Relaxed structures from a DFT study of one W atom on free-standing pristine monolayer 1T-HfSe2

They can include metastable forms and reference structures, such as a clean host or a free molecule. Learned potentials proposed many of the starting structures, and made any amorphous part.

A slab (Hf16Se32W, net moment 2 μB), relaxed in r2SCAN+rVV10:
49
Lattice="15.019 0 0 -7.5095 13.0068 0 0 0 17" pbc="T T F"
Se 6.569 12.465 6.604
Se 4.708 2.721 6.658
Se 8.429 2.72 6.657
Se 6.57 5.943 6.657
Se 2.799 5.971 6.728
Se 10.339 5.971 6.729
Se -0.942 12.448 6.728
Se 0.9 2.695 6.751
Se 12.24 2.696 6.752
Se -0.94 5.972 6.754
Se -2.81 9.209 6.755
Se 0.929 9.21 6.754
Se 4.687 9.254 6.751
Se 8.451 9.255 6.753
Se -4.727 12.442 6.752
Se 2.848 12.441 6.751
Hf 2.861 1.657 8.156
Hf 10.271 1.653 8.152
Hf 6.567 8.071 8.154
Hf 14.08 1.5 8.345
Hf 6.569 1.607 8.264
Hf 0.924 4.866 8.29
Hf 4.671 4.888 8.264
Hf 8.465 4.892 8.264
Hf 12.209 4.858 8.293
Hf -0.945 8.129 8.342
Hf -4.706 8.151 8.292
Hf 2.824 8.151 8.291
Hf -2.84 11.385 8.293
Hf 0.954 11.379 8.29
Hf 4.803 11.447 8.346
Hf 8.335 11.447 8.346
Se 4.695 0.571 9.817
Se 8.446 0.572 9.815
Se 2.841 3.783 9.816
Se 6.569 3.794 9.788
Se 10.298 3.782 9.817
Se 4.715 7.03 9.816
Se 8.423 7.03 9.817
Se -0.94 3.756 9.851
Se -2.834 7.038 9.858
Se 0.953 7.036 9.856
Se -4.729 10.318 9.852
Se -0.939 10.317 9.857
Se 2.847 10.317 9.85
Se 12.016 0.649 9.976
Se 1.123 0.65 9.976
Se 6.568 10.084 9.977
W 6.57 12.466 10.396

A slab (Hf16Se32W, net moment 2 μB), relaxed in r2SCAN+rVV10:
49
Lattice="15.019 0 0 -7.5095 13.0068 0 0 0 17" pbc="T T F"
Se 4.727 2.735 6.626
Se 8.411 2.735 6.626
Se 1.028 2.764 6.581
Se 12.111 2.763 6.582
Se -0.941 5.961 6.641
Se 2.852 5.982 6.626
Se 10.285 5.981 6.626
Se -2.831 9.207 6.617
Se 0.949 9.207 6.617
Se 4.694 9.172 6.626
Se 8.443 9.172 6.626
Se 6.569 12.361 6.581
Se -4.697 12.467 6.64
Se -0.941 12.481 6.617
Se 2.815 12.467 6.641
Se 6.569 5.963 6.664
Hf -0.94 1.626 7.924
Hf 2.871 1.667 8.135
Hf 10.266 1.667 8.136
Hf 1.001 4.909 8.135
Hf 12.138 4.908 8.136
Hf 4.698 11.312 8.135
Hf 8.44 11.313 8.135
Hf 6.569 1.61 8.215
Hf 4.707 4.887 8.245
Hf 8.432 4.887 8.245
Hf -4.681 8.139 8.216
Hf -0.941 8.137 8.169
Hf 2.799 8.139 8.215
Hf 6.569 8.113 8.245
Hf -2.812 11.378 8.17
Hf 0.93 11.378 8.17
Se 4.689 0.534 9.748
Se 8.448 0.534 9.748
Se 2.799 3.786 9.747
Se 10.339 3.786 9.747
Se -2.809 7.049 9.748
Se 0.928 7.049 9.748
Se -4.689 10.304 9.748
Se -0.941 10.298 9.732
Se 2.807 10.304 9.748
Se 6.569 10.316 9.747
Se 1.078 0.462 9.824
Se 12.06 0.461 9.824
Se 6.569 3.788 9.788
Se -0.94 3.958 9.825
Se 4.686 7.05 9.788
Se 8.452 7.05 9.788
W -0.941 1.627 10.419

A slab (Hf16Se32W, net moment 2 μB), relaxed in r2SCAN+rVV10:
49
Lattice="15.019 0 0 -7.5095 13.0068 0 0 0 17" pbc="T T F"
Se 0.937 2.666 6.604
Se 8.446 2.648 6.729
Se 6.585 5.928 6.657
Se 10.306 5.928 6.657
Se -2.803 9.179 6.728
Se 4.676 9.179 6.729
Se 8.446 9.15 6.657
Se 4.659 2.642 6.753
Se 12.233 2.642 6.753
Se -0.904 5.902 6.752
Se 2.777 5.903 6.752
Se 0.937 9.179 6.755
Se -0.933 12.417 6.755
Se 2.806 12.417 6.755
Se -4.691 12.462 6.753
Se 6.564 12.462 6.753
Hf 4.741 4.863 8.155
Hf 12.15 4.865 8.154
Hf 8.447 11.279 8.153
Hf -0.83 1.646 8.346
Hf 2.703 1.647 8.347
Hf 6.549 1.583 8.293
Hf 10.344 1.583 8.293
Hf 0.937 4.706 8.346
Hf 8.446 4.815 8.264
Hf -4.675 8.098 8.263
Hf -0.928 8.07 8.292
Hf 2.804 8.068 8.292
Hf 6.55 8.096 8.263
Hf 0.939 11.339 8.343
Hf -2.826 11.357 8.293
Hf 4.701 11.356 8.293
Se 6.571 3.779 9.817
Se 10.321 3.78 9.817
Se -2.845 6.99 9.817
Se 4.717 6.99 9.817
Se 8.446 7.002 9.788
Se -4.72 10.237 9.816
Se 6.593 10.237 9.816
Se 4.659 0.518 9.852
Se 8.446 0.517 9.858
Se 12.234 0.518 9.852
Se 0.936 6.964 9.851
Se -0.957 10.244 9.858
Se 2.83 10.244 9.858
Se 0.936 0.284 9.978
Se -1.126 3.858 9.977
Se 2.998 3.857 9.976
W 0.936 2.665 10.396

A slab (Hf16Se32W, net moment 2 μB), relaxed in r2SCAN+rVV10:
49
Lattice="15.019 0 0 -7.5095 13.0068 0 0 0 17" pbc="T T F"
Se 12.001 2.816 6.247
Se 8.437 8.989 6.247
Se 10.267 5.93 6.379
Se -0.923 5.968 6.414
Se -2.805 9.227 6.415
Se 8.367 2.679 6.479
Se 1.081 2.755 6.466
Se 6.502 5.911 6.479
Se 2.841 5.983 6.492
Se 0.987 9.244 6.48
Se 4.665 9.236 6.469
Se 2.821 12.433 6.468
Se -0.909 12.478 6.492
Se -4.585 12.568 6.468
Se 4.545 2.626 6.665
Se 6.633 12.502 6.674
Hf -1.034 1.942 7.663
Hf -6.346 11.143 7.665
Hf 12.133 4.929 7.933
Hf 10.336 8.048 7.933
Hf -0.919 8.142 7.924
Hf 10.305 1.631 7.957
Hf 8.379 4.841 8.016
Hf 0.944 4.919 8.026
Hf 6.566 8.112 7.957
Hf -2.78 11.37 8.028
Hf 6.476 1.619 8.081
Hf 4.636 4.802 8.081
Hf 2.835 8.114 8.068
Hf 4.634 11.349 8.092
Hf 0.931 11.407 8.068
Hf 2.455 1.42 8.416
W 7.295 12.886 9.303
Se 12.305 0.622 9.5
Se -0.994 3.802 9.486
Se 10.331 3.796 9.523
Se -2.821 7.045 9.507
Se 8.45 7.052 9.523
Se -4.715 10.247 9.488
Se 6.689 10.349 9.5
Se 8.485 0.565 9.594
Se 6.573 3.797 9.634
Se 0.904 7.072 9.573
Se 4.729 7.069 9.594
Se -0.933 10.258 9.574
Se 2.823 10.303 9.649
Se 4.687 0.45 9.656
Se 2.731 3.838 9.656
Se 1.359 0.786 10.753

A slab (Hf16Se32W, net moment 2 μB), relaxed in r2SCAN+rVV10:
49
Lattice="15.019 0 0 -7.5095 13.0068 0 0 0 17" pbc="T T F"
Se 6.656 12.117 6.348
Se 8.51 8.713 6.455
Se -4.39 12.606 6.623
Se -2.726 9.126 6.757
Se 4.698 9.276 6.844
Se 0.984 9.242 6.867
Se -0.818 12.545 6.875
Se -0.93 5.825 7.048
Se 10.331 5.767 6.968
Se 2.724 5.853 7.032
Se 6.517 5.861 6.955
Se 2.853 12.668 6.961
Se 4.553 2.68 7.08
Se 8.411 2.715 7.072
Se 0.537 2.392 7.421
Se 12.231 2.693 7.367
Hf -6.169 10.994 7.542
Hf -4.627 8.039 8.316
Hf 6.599 8.112 8.286
Hf -2.697 11.344 8.283
Hf -0.888 8.118 8.402
Hf 2.894 8.179 8.405
Hf 4.833 11.594 8.352
Hf 1.011 11.382 8.452
W 7.505 13.004 8.5
Hf 6.495 1.627 8.557
Hf 4.613 4.833 8.602
Hf 8.393 4.891 8.607
Hf 2.675 1.423 8.661
Hf 10.202 1.666 8.727
Hf 0.906 4.899 8.722
Hf 12.133 4.967 8.697
Hf 13.676 2.01 9.465
Se -4.725 10.316 9.642
Se 6.969 10.613 9.584
Se -0.905 10.295 9.938
Se 2.953 10.331 9.929
Se 4.652 0.342 10.049
Se -2.824 7.242 10.043
Se 4.781 7.157 9.976
Se 8.435 7.184 9.961
Se 8.322 0.465 10.134
Se 6.521 3.769 10.142
Se 0.989 7.149 10.052
Se 2.808 3.737 10.164
Se 10.23 3.885 10.253
Se 11.892 0.407 10.391
Se -1.003 4.292 10.552
Se 0.851 0.887 10.652

A slab (Hf16Se32W, net moment 2 μB), relaxed in r2SCAN+rVV10:
49
Lattice="15.019 0 0 -7.5095 13.0068 0 0 0 17" pbc="T T F"
Se 1.253 3.01 6.58
Se 6.475 12.03 6.563
Se 4.789 2.779 6.833
Se 8.439 9.095 6.835
Se -2.859 9.233 6.816
Se 0.935 9.215 6.815
Se -0.978 12.491 6.815
Se -5.032 12.659 6.832
Se -1.004 5.903 6.931
Se 6.621 5.933 6.924
Se 2.818 5.972 6.941
Se 4.686 9.207 6.939
Se 2.834 12.552 6.928
Se 8.586 2.695 6.977
Se 10.409 5.85 6.979
Se 12.754 2.386 7.47
W 0.079 1.029 7.569
Hf -2.849 11.399 8.334
Hf 6.512 1.647 8.411
Hf 2.835 1.78 8.393
Hf -0.924 8.135 8.383
Hf 2.783 8.154 8.437
Hf 10.278 8.17 8.414
Hf 8.322 11.288 8.397
Hf 0.942 11.366 8.383
Hf 0.925 4.769 8.469
Hf 4.709 4.923 8.453
Hf 8.485 4.858 8.546
Hf 6.539 8.097 8.451
Hf 4.789 11.461 8.46
Hf 10.258 1.535 8.625
Hf -2.769 4.979 8.627
Hf 13.79 1.786 9.757
Se 1.05 0.48 9.943
Se 4.688 0.544 9.924
Se -4.697 10.302 9.926
Se -1.032 10.352 9.898
Se 8.37 0.477 10.033
Se 2.814 3.829 10.038
Se 6.568 3.768 10.026
Se 4.691 7.048 10.021
Se -2.797 7.142 10.034
Se 0.909 7.117 9.954
Se 8.468 7.061 10.027
Se 2.743 10.291 9.951
Se 6.536 10.281 10.037
Se 10.377 3.763 10.093
Se 11.876 0.24 10.437
Se -0.84 4.219 10.434

A slab (Hf16Se32W, net moment 2 μB), relaxed in r2SCAN+rVV10:
49
Lattice="15.019 0 0 -7.5095 13.0068 0 0 0 17" pbc="T T F"
Se 0.937 3.196 6.247
Se -1.02 5.912 7.344
Se 2.893 5.912 7.344
Se 6.608 5.949 7.426
Se 10.285 5.948 7.427
Se 0.937 9.219 7.366
Se 8.447 9.226 7.352
Se -2.819 9.258 7.406
Se 4.692 9.259 7.406
Se 4.727 2.669 7.512
Se 8.446 2.707 7.493
Se 12.168 2.668 7.513
Se -0.944 12.472 7.477
Se 2.817 12.473 7.476
Se -4.679 12.595 7.502
Se 6.553 12.594 7.502
W 0.936 1.38 7.697
Hf 0.937 4.463 8.583
Hf -0.902 8.043 8.918
Hf 2.774 8.045 8.919
Hf -4.67 8.14 8.932
Hf 6.543 8.137 8.932
Hf 8.445 11.314 8.912
Hf 4.721 4.905 8.974
Hf 12.17 4.904 8.974
Hf 0.936 11.304 8.984
Hf -2.803 11.372 9.043
Hf 4.678 11.369 9.043
Hf 6.647 1.598 9.067
Hf 10.246 1.594 9.066
Hf 8.448 4.906 9.076
Hf 3.135 1.703 9.334
Hf 13.759 1.703 9.336
Se 0.938 0.618 10.326
Se 0.937 6.877 10.334
Se -0.906 3.942 10.533
Se 2.78 3.943 10.532
Se -2.822 7.08 10.508
Se 4.697 7.08 10.508
Se 8.446 7.105 10.52
Se -0.929 10.214 10.521
Se 2.802 10.213 10.521
Se -4.727 10.285 10.532
Se 6.6 10.287 10.533
Se 8.446 0.478 10.62
Se 6.564 3.812 10.585
Se 10.328 3.812 10.585
Se 4.881 0.422 10.753
Se 12.01 0.422 10.753

A slab (Hf16Se32W), relaxed in r2SCAN+rVV10:
49
Lattice="15.019 0 0 -7.5095 13.0068 0 0 0 17" pbc="T T F"
Se 0.937 3.182 6.248
Se -1.02 5.898 7.344
Se 2.893 5.897 7.345
Se 8.446 9.211 7.35
Se 6.607 5.933 7.425
Se 10.285 5.931 7.425
Se -2.817 9.244 7.404
Se 0.938 9.205 7.367
Se 4.691 9.244 7.406
Se 4.728 2.654 7.512
Se 8.447 2.692 7.494
Se 12.167 2.653 7.513
Se -0.942 12.457 7.477
Se 2.817 12.458 7.478
Se -4.679 12.581 7.5
Se 6.553 12.576 7.501
W 0.936 1.365 7.695
Hf 0.937 4.449 8.584
Hf -0.903 8.028 8.919
Hf 2.775 8.029 8.92
Hf -4.671 8.124 8.929
Hf 6.544 8.119 8.931
Hf 8.444 11.298 8.91
Hf 4.721 4.889 8.974
Hf 12.169 4.891 8.974
Hf 0.936 11.287 8.986
Hf -2.804 11.355 9.041
Hf 4.68 11.352 9.044
Hf 6.646 1.58 9.068
Hf 10.245 1.576 9.068
Hf 8.448 4.887 9.075
Hf 3.133 1.688 9.333
Hf 13.758 1.69 9.335
Se 0.938 0.602 10.325
Se 0.936 6.861 10.335
Se -0.907 3.926 10.533
Se 2.781 3.927 10.533
Se -2.824 7.066 10.507
Se 4.698 7.065 10.509
Se 8.446 7.091 10.518
Se -0.93 10.199 10.522
Se 2.803 10.198 10.523
Se -4.727 10.271 10.53
Se 6.601 10.272 10.533
Se 8.447 0.462 10.622
Se 6.565 3.797 10.585
Se 10.327 3.799 10.586
Se 4.881 0.407 10.752
Se 12.012 0.407 10.752

A slab (Hf16Se32W, net moment 2 μB), relaxed in r2SCAN+rVV10:
49
Lattice="15.019 0 0 -7.5095 13.0068 0 0 0 17" pbc="T T F"
Se 6.83 12.716 6.348
Se 1.342 3.02 6.458
Se 11.928 2.902 6.627
Se -0.908 6.087 6.759
Se -4.753 12.441 6.848
Se 10.193 6.028 6.876
Se -2.865 9.241 6.869
Se 4.806 2.716 6.959
Se 2.981 6.067 6.971
Se 8.251 9.147 6.964
Se -0.801 12.443 7.035
Se 8.541 2.606 7.082
Se 6.583 5.929 7.075
Se 1.052 9.293 7.05
Se 4.695 9.249 7.369
Se 3.292 12.28 7.424
Hf -0.802 2.171 7.542
Hf 2.811 1.659 8.289
Hf -2.842 5.005 8.284
Hf 0.983 4.985 8.321
Hf -0.958 8.184 8.405
Hf -2.9 11.428 8.406
Hf 8.184 11.394 8.36
W 13.147 0.002 8.5
Hf 10.283 8.197 8.453
Hf 6.646 1.582 8.606
Hf 4.707 4.822 8.609
Hf 8.485 4.816 8.558
Hf 10.563 1.611 8.662
Hf 2.772 8.029 8.699
Hf 6.592 8.002 8.732
Hf 0.937 11.345 8.724
Hf 4.566 10.845 9.468
Se 0.465 0.734 9.585
Se -0.941 3.76 9.644
Se -2.832 7.079 9.939
Se -4.793 10.4 9.932
Se 4.55 0.564 9.979
Se 2.701 3.716 9.965
Se 0.772 6.946 10.045
Se 6.616 3.765 10.145
Se 10.519 3.861 10.051
Se 8.578 6.977 10.136
Se -1.055 10.293 10.054
Se 8.499 0.567 10.167
Se 4.66 6.921 10.256
Se 6.843 10.094 10.399
Se 2.418 9.998 10.554
Se 11.948 0.302 10.652

A slab (Hf16Se32W, net moment 2 μB), relaxed in r2SCAN+rVV10:
49
Lattice="15.019 0 0 -7.5095 13.0068 0 0 0 17" pbc="T T F"
Se 6.991 12.223 6.246
Se 8.364 9.172 7.343
Se -4.699 12.559 7.344
Se 8.456 2.704 7.352
Se 4.699 2.751 7.426
Se 6.538 5.936 7.425
Se 10.363 5.939 7.406
Se -2.813 9.212 7.366
Se -0.902 12.444 7.408
Se 12.321 2.658 7.502
Se 0.917 2.761 7.512
Se -0.937 5.956 7.476
Se 2.812 5.964 7.491
Se 0.944 9.214 7.476
Se 4.637 9.207 7.511
Se 2.918 12.388 7.501
W 12.927 0.123 7.697
Hf 8.085 11.589 8.583
Hf 6.564 1.603 8.934
Hf 10.265 1.66 8.911
Hf 8.466 4.897 8.931
Hf 10.269 8.209 8.918
Hf -2.911 11.393 8.92
Hf 2.852 1.638 8.973
Hf -2.822 4.895 9.044
Hf 6.576 8.089 8.971
Hf -1.008 8.169 8.984
Hf 0.919 11.376 9.045
Hf 4.712 4.864 9.075
Hf 0.947 4.962 9.064
Hf 2.748 8.079 9.065
Hf -0.715 1.866 9.336
Hf 4.595 11.066 9.335
Se 12.265 0.505 10.325
Se -4.843 10.383 10.334
Se 1.047 0.439 10.533
Se 4.723 0.53 10.509
Se 8.453 0.576 10.533
Se 6.62 3.766 10.52
Se 10.298 3.774 10.532
Se 8.472 7.025 10.507
Se -2.886 7.098 10.521
Se -1.019 10.329 10.522
Se 6.713 10.255 10.53
Se 2.828 3.783 10.584
Se 4.709 7.041 10.583
Se 0.881 7.078 10.619
Se -0.949 4.02 10.752
Se 2.614 10.191 10.754

A slab (Hf16Se32W, net moment 2 μB), relaxed in r2SCAN+rVV10:
49
Lattice="15.019 0 0 -7.5095 13.0068 0 0 0 17" pbc="T T F"
Se 6.668 12.033 6.315
Se 1.4 3.146 6.694
Se -4.673 12.408 6.953
Se 4.834 2.76 7.131
Se 8.363 8.993 7.117
Se -2.805 9.106 7.176
Se -0.825 12.433 7.214
Se 12.022 2.614 7.27
Se 6.618 5.911 7.315
Se 10.371 5.868 7.342
Se 2.973 6.095 7.28
Se 0.993 9.166 7.331
Se 8.508 2.652 7.357
Se -0.972 5.76 7.377
Se 3.065 12.379 7.45
Se 4.67 9.246 7.508
W 13.085 0.31 7.99
Hf -0.626 2.812 8.165
Hf 8.214 11.366 8.324
Hf 2.774 1.677 8.361
Hf -2.907 11.396 8.597
Hf 6.566 1.559 8.785
Hf 4.74 4.829 8.846
Hf -0.944 8.189 8.802
Hf 10.253 8.185 8.759
Hf 8.439 4.796 8.896
Hf 1.158 5.118 8.9
Hf 6.568 8.041 8.907
Hf 0.97 11.348 8.867
Hf 2.823 8.057 9.011
Hf 10.323 1.529 9.068
Hf -2.915 5.049 9.118
Se 0.337 0.738 9.394
Hf 4.601 11.092 9.387
Se 4.5 0.537 10.132
Se -4.833 10.426 10.104
Se 2.817 3.599 10.248
Se -1.046 10.316 10.292
Se 8.33 0.468 10.449
Se 6.561 3.713 10.418
Se -0.87 3.928 10.436
Se 8.502 7.027 10.408
Se 6.819 10.249 10.393
Se 12.177 0.467 10.496
Se 10.314 3.763 10.535
Se 4.734 6.946 10.497
Se 0.854 7.119 10.505
Se -2.872 7.2 10.46
Se 2.575 10.189 10.685

A slab (Hf16Se32W, net moment 2 μB), relaxed in r2SCAN+rVV10:
49
Lattice="15.019 0 0 -7.5095 13.0068 0 0 0 17" pbc="T T F"
Se 6.593 12.427 6.277
Se 1.038 2.879 7.405
Se 12.102 2.873 7.408
Se 4.599 9.017 7.38
Se 8.53 9.002 7.365
Se -4.477 12.503 7.371
Se 2.612 12.492 7.387
Se 4.733 2.737 7.508
Se 8.409 2.733 7.509
Se 6.568 5.906 7.504
Se -0.936 12.474 7.55
Se -0.94 5.988 7.591
Se 2.814 5.956 7.557
Se 10.323 5.951 7.552
Se -2.799 9.204 7.573
Se 0.918 9.205 7.582
W 6.57 12.464 8.525
Hf -6.193 11.157 8.763
Hf 4.308 11.154 8.807
Hf -0.938 2.074 8.869
Hf 2.789 1.62 8.997
Hf 10.344 1.614 9.003
Hf 6.566 8.153 8.987
Hf 6.569 1.648 9.095
Hf 4.706 4.869 9.097
Hf 8.428 4.871 9.096
Hf 12.152 4.94 9.146
Hf -0.945 8.133 9.108
Hf 2.785 8.071 9.14
Hf 10.349 8.077 9.127
Hf -2.758 11.394 9.127
Hf 0.864 11.388 9.136
Hf 0.979 4.944 9.15
Se 0.83 0.459 10.303
Se 12.314 0.464 10.311
Se 6.578 10.428 10.291
Se 4.648 0.573 10.624
Se 8.488 0.576 10.63
Se 2.824 3.744 10.633
Se 10.315 3.747 10.635
Se 4.742 7.067 10.625
Se 8.397 7.069 10.621
Se 6.57 3.793 10.675
Se -0.94 3.889 10.715
Se -2.823 7.058 10.716
Se 0.934 7.056 10.723
Se -4.647 10.268 10.668
Se -0.946 10.306 10.711
Se 2.753 10.261 10.689

A slab (Hf16Se32W, net moment 2 μB), relaxed in r2SCAN+rVV10:
49
Lattice="15.019 0 0 -7.5095 13.0068 0 0 0 17" pbc="T T F"
Se 0.937 2.709 6.638
Se 4.73 2.729 6.624
Se 12.163 2.729 6.624
Se 6.572 5.92 6.624
Se 10.32 5.92 6.623
Se -0.954 5.954 6.613
Se 2.828 5.955 6.614
Se 8.446 9.109 6.58
Se -2.819 9.215 6.637
Se 0.937 9.23 6.614
Se 4.693 9.215 6.638
Se -4.604 12.518 6.58
Se -0.905 12.49 6.624
Se 2.779 12.49 6.624
Se 6.478 12.518 6.581
Se 8.446 2.711 6.663
Hf -6.572 11.381 7.925
Hf 2.877 1.657 8.134
Hf 14.016 1.658 8.134
Hf 6.574 8.06 8.134
Hf 10.318 8.06 8.133
Hf -2.76 11.423 8.134
Hf 4.634 11.423 8.134
Hf 6.584 1.636 8.244
Hf 10.308 1.635 8.244
Hf -2.804 4.886 8.212
Hf 0.937 4.888 8.165
Hf 4.677 4.887 8.213
Hf 8.446 4.862 8.243
Hf -0.935 8.126 8.164
Hf 2.808 8.127 8.166
Hf 0.936 11.365 8.213
Se 4.675 0.533 9.745
Se 12.217 0.534 9.745
Se -0.932 3.797 9.745
Se 2.805 3.797 9.745
Se 0.936 7.046 9.727
Se -2.811 7.053 9.745
Se 4.685 7.053 9.746
Se 8.447 7.065 9.745
Se -0.943 10.288 9.745
Se 2.816 10.289 9.746
Se 8.446 0.536 9.786
Se 0.937 0.705 9.824
Se 6.563 3.798 9.787
Se 10.33 3.799 9.786
Se -4.555 10.217 9.823
Se 6.428 10.217 9.824
W 8.446 11.382 10.421

A slab (Hf16Se32W, net moment 2 μB), relaxed in r2SCAN+rVV10:
49
Lattice="15.019 0 0 -7.5095 13.0068 0 0 0 17" pbc="T T F"
Se 11.9 2.919 6.291
Se 9.842 6.306 6.424
Se 8.216 2.722 6.616
Se 2.944 12.28 6.817
Se 6.374 5.981 6.9
Se -2.742 9.111 6.95
Se -0.899 12.341 6.903
Se 0.961 9.023 7.006
Se 4.662 9.183 7.045
Se 8.34 9.316 6.969
Se 4.525 2.618 7.054
Se -4.638 12.383 7.101
Se 6.763 12.455 7.061
Se -0.751 5.593 7.233
Se 2.721 5.791 7.231
Se 0.727 2.456 7.497
Hf 11.727 5.343 7.677
Hf 10.166 1.635 7.883
Hf 8.296 4.929 8.233
Hf 6.538 1.549 8.369
Hf 1.051 11.31 8.426
Hf 13.252 3.019 8.503
Hf 6.563 8.185 8.542
Hf 10.196 8.32 8.452
Hf -2.741 11.28 8.522
Hf 4.692 4.814 8.631
Hf -0.904 8.052 8.621
Hf 4.945 11.481 8.581
Hf 2.89 8.118 8.669
Hf 2.864 1.396 8.78
Hf -6.527 11.416 8.769
Hf 1.096 4.725 9.093
W -0.358 0.868 9.196
Se 10.553 3.823 9.455
Se 8.624 0.624 9.792
Se 12.195 0.816 9.772
Se -2.969 6.84 9.788
Se 8.463 6.925 9.939
Se 6.757 3.716 9.959
Se 4.936 0.412 10.128
Se -0.822 10.227 10.073
Se 2.865 10.348 10.084
Se 4.726 6.987 10.169
Se -4.506 10.161 10.186
Se 6.564 10.168 10.232
Se 0.907 7.03 10.295
Se 3.089 3.624 10.359
Se 1.448 0.202 10.707
Se -0.484 3.337 10.709

A slab (Hf16Se32W, net moment 2 μB), relaxed in r2SCAN+rVV10:
49
Lattice="15.019 0 0 -7.5095 13.0068 0 0 0 17" pbc="T T F"
Se 1.151 1.994 6.595
Se 11.824 2.708 6.73
Se 6.606 12.104 6.76
Hf -0.842 3.375 7.018
Se 4.715 9.093 7.043
Se 2.801 12.394 7.005
Se 4.668 2.666 7.104
Se 8.389 2.661 7.102
Se -0.848 5.949 7.125
Se 6.558 5.902 7.089
Se 2.798 5.954 7.149
Se 10.294 5.97 7.103
Se 8.489 9.093 7.09
Se -4.57 12.238 7.072
Se -0.944 12.382 7.145
Se -2.778 9.115 7.206
Se 0.94 9.137 7.174
W 14.364 0.942 8.447
Hf 4.834 11.45 8.534
Hf 2.697 1.414 8.588
Hf 10.287 1.516 8.59
Hf 6.49 1.556 8.62
Hf 8.362 4.829 8.64
Hf 1.005 11.375 8.645
Hf 8.371 11.441 8.6
Hf 4.707 4.813 8.655
Hf 11.973 4.968 8.702
Hf 6.593 8.151 8.67
Hf 2.957 8.27 8.713
Hf 10.239 8.207 8.762
Hf -0.934 8.262 8.801
Hf -2.854 11.353 8.771
Hf 1.142 5.166 8.915
Se -0.814 3.435 9.576
Se 12.382 0.581 10.014
Se 4.684 0.499 10.248
Se 8.481 0.51 10.193
Se 2.792 3.658 10.169
Se 6.565 3.732 10.229
Se 10.34 3.684 10.19
Se 4.721 6.992 10.223
Se 8.429 6.964 10.239
Se 6.562 10.262 10.2
Se 2.895 10.359 10.211
Se 1.003 0.452 10.306
Se -2.784 6.947 10.273
Se -4.696 10.265 10.301
Se -0.871 10.296 10.323
Se 0.994 7.134 10.405

A slab (Hf16Se32W, net moment 2 μB), relaxed in r2SCAN+rVV10:
49
Lattice="15.019 0 0 -7.5095 13.0068 0 0 0 17" pbc="T T F"
Se 11.751 2.838 6.55
Se 1.33 2.814 6.559
Se -0.96 5.889 6.898
Se 4.731 2.76 7.033
Se 8.395 2.755 7.043
Se 2.89 5.975 6.952
Se 10.211 5.986 6.963
Se -2.86 9.189 6.967
Se 0.942 9.19 6.96
Se 6.563 12.325 7.048
Se -4.684 12.466 6.953
Se -0.955 12.455 6.969
Se 2.764 12.479 6.953
Se 6.556 6.054 7.092
Se 4.681 9.204 7.059
Se 8.432 9.207 7.071
Hf -0.981 1.944 7.234
Hf 1.031 4.871 8.359
Hf 12.072 4.88 8.37
Hf -0.953 8.076 8.445
Hf 2.723 1.572 8.51
Hf 10.449 1.567 8.541
Hf -2.782 11.374 8.537
Hf 0.882 11.381 8.538
Hf 6.568 1.653 8.555
Hf 4.688 4.856 8.607
Hf 8.421 4.851 8.612
Hf -4.722 8.176 8.587
Hf 2.81 8.178 8.568
Hf -6.448 11.424 8.605
Hf 4.531 11.433 8.586
Hf 6.551 8.151 8.655
W 14.027 0.432 9.422
Se -0.974 3.141 9.521
Se 4.688 0.532 10.048
Se -2.777 6.908 10.017
Se 0.867 6.901 10.007
Se 8.424 0.53 10.054
Se 2.714 3.806 10.055
Se 10.392 3.809 10.068
Se -0.955 10.226 10.066
Se 6.551 3.785 10.177
Se 4.668 7.079 10.171
Se 8.43 7.079 10.178
Se -4.604 10.24 10.162
Se 2.69 10.227 10.151
Se 6.546 10.676 10.159
Se 1.324 0.423 10.386
Se 11.747 0.377 10.45

A slab (Hf16Se32W, net moment 2 μB), relaxed in r2SCAN+rVV10:
49
Lattice="15.019 0 0 -7.5095 13.0068 0 0 0 17" pbc="T T F"
Se 6.827 12.797 6.187
Se 1.456 3.077 6.419
Se -4.547 12.558 6.649
Se -0.974 5.963 6.811
Se 8.323 9.123 6.781
Se -2.848 9.204 6.808
Se 10.302 5.862 6.929
Se 4.914 2.783 6.958
Se 6.639 5.946 7.045
Se 3.012 6.076 6.953
Se -0.764 12.475 7.049
Se 12.011 2.42 7.072
Se 0.982 9.265 7.051
Se 8.596 2.588 7.23
Se 4.576 9.301 7.275
Se 3.158 12.342 7.478
Hf -0.533 2.11 7.639
Hf 8.292 11.567 7.889
Hf 2.934 1.696 8.239
Hf 1.03 4.988 8.32
Hf -2.903 11.395 8.342
Hf -0.976 8.119 8.387
Hf 10.274 8.2 8.37
W 13.146 0.001 8.5
Hf -2.817 4.908 8.474
Hf 6.582 8.1 8.526
Hf 8.51 4.808 8.632
Hf 4.742 4.889 8.613
Hf 6.667 1.612 8.659
Hf 2.735 8.02 8.678
Hf 0.831 11.311 8.763
Hf 10.49 1.441 9.112
Hf 4.298 10.898 9.36
Se 0.606 0.667 9.523
Se -0.81 3.708 9.725
Se -4.832 10.419 9.772
Se 2.783 3.744 9.95
Se 6.773 10.587 9.93
Se 4.528 0.533 9.953
Se 0.754 6.933 10.046
Se -2.873 7.062 9.956
Se -1.149 10.224 10.043
Se 8.481 7.146 10.073
Se 6.612 3.803 10.193
Se 10.46 3.884 10.22
Se 4.739 7.044 10.189
Se 8.31 0.45 10.354
Se 2.31 9.931 10.581
Se 11.957 0.21 10.813
